Relaxed point defects in TeGeIn2 (R-3m)

Each is one defect in a periodic cell, named by the atoms that it adds and removes. Nearby atoms may have rearranged, and its site needn't be the most stable one. Unless it was free, the lattice is the bulk crystal's, which may come from another functional.

One Te vacancy (Ge12In24Te11), relaxed in r2SCAN+rVV10:
47
Lattice="-8.2549 2.383 -7.0166 -2.0637 -8.3405 -7.0166 10.3187 -22.6384 14.0333" pbc="T T T"
Ge -8.304 -7.137 -10.588
In -6.2 -5.961 -9.004
In -8.262 -2.389 -9.004
Te -4.077 -11.853 -7.068
Te -6.112 -8.328 -7.068
Te -4.094 -4.824 -7.017
Te -6.225 -1.134 -7.017
In -6.227 -3.595 -5.065
In -4.139 -14.332 -5.021
In -2.059 -10.86 -4.967
In -4.243 -7.076 -4.967
Ge -4.076 -9.502 -3.648
Ge -2.078 -6.006 -3.572
Ge -4.187 -2.417 -3.578
Ge -1.996 -20.271 -3.54
Ge -2.084 -13.173 -3.476
In -2.174 -1.255 -2.08
In 0.036 -19.071 -1.996
In 0.002 -11.918 -1.982
In -2.063 -8.34 -1.964
In -4.129 -4.763 -1.982
In -2.08 -15.499 -1.915
Te 0.019 -21.436 0
Te 2.066 -17.877 0
Te 0 -14.298 0
Te -2.066 -10.719 0
Te -0.019 -7.16 0
In 2.08 -13.097 1.915
In 4.129 -23.833 1.982
In 2.063 -20.256 1.964
In -0.002 -16.678 1.982
In -0.036 -9.525 1.996
In 2.174 -27.341 2.08
Ge 2.084 -15.423 3.476
Ge 1.996 -8.325 3.54
Ge 4.187 -26.179 3.578
Ge 2.078 -22.59 3.572
Ge 4.076 -19.093 3.648
In 4.243 -21.52 4.967
In 2.059 -17.736 4.967
In 4.139 -14.263 5.021
In 6.227 -25.001 5.065
Te 6.112 -20.268 7.068
Te 4.077 -16.743 7.068
In 8.262 -26.207 9.004
In 6.2 -22.635 9.004
Ge 8.304 -21.458 10.588
